Relaxed structures: Fm-3m CaSe(100) on F-43m AlSb(110)

3 cells of CaSe(100) on 2 of AlSb(110), with [011] along [1-10]; the film is strained by +4.1% and −1.8% in the plane and −0.3% along its normal. The learned potential PET-MAD placed the film on the substrate, for up to three pairs of terminations. DFT then relaxed up to 6 Å on each side of the interface, with the rest of the substrate held and the rest of the film rigid, and the same atoms of each slab alone.

The strained slab of Fm-3m CaSe(100) alone (21 Ca and 21 Se atoms), relaxed in r2SCAN+rVV10:
42
Lattice="4.3594 0 0 0 12.3304 0 0 0 32" pbc="T T F"
Se 0.002 1.807 7.13
Se 0.003 5.917 7.13
Se 0.002 10.03 7.13
Ca 2.183 3.864 7.242
Ca 2.183 7.973 7.243
Ca 2.181 12.083 7.242
Ca 0.002 1.809 10.08
Se 2.182 3.864 10.124
Ca 0.004 5.919 10.08
Se 2.182 7.975 10.126
Ca 0.003 10.028 10.081
Se 2.181 12.085 10.123
Se 0.004 1.81 13.048
Ca 2.184 3.865 13.048
Se 0.004 5.92 13.048
Ca 2.184 7.975 13.048
Se 0.004 10.03 13.048
Ca 2.184 12.085 13.048
Ca 0.004 1.81 16
Se 2.184 3.865 16
Ca 0.004 5.92 16
Se 2.184 7.975 16
Ca 0.004 10.03 16
Se 2.184 12.085 16
Se 0.004 1.81 18.953
Ca 2.184 3.865 18.953
Se 0.004 5.92 18.953
Ca 2.184 7.975 18.953
Se 0.004 10.03 18.953
Ca 2.184 12.085 18.953
Ca 0.005 1.81 21.92
Se 2.182 3.865 21.876
Ca 0.005 5.92 21.92
Se 2.182 7.975 21.876
Ca 0.005 10.031 21.92
Se 2.182 12.085 21.876
Ca 2.184 3.864 24.759
Ca 2.184 7.974 24.759
Ca 2.184 12.085 24.759
Se 0.003 1.809 24.87
Se 0.003 5.919 24.87
Se 0.003 10.03 24.87
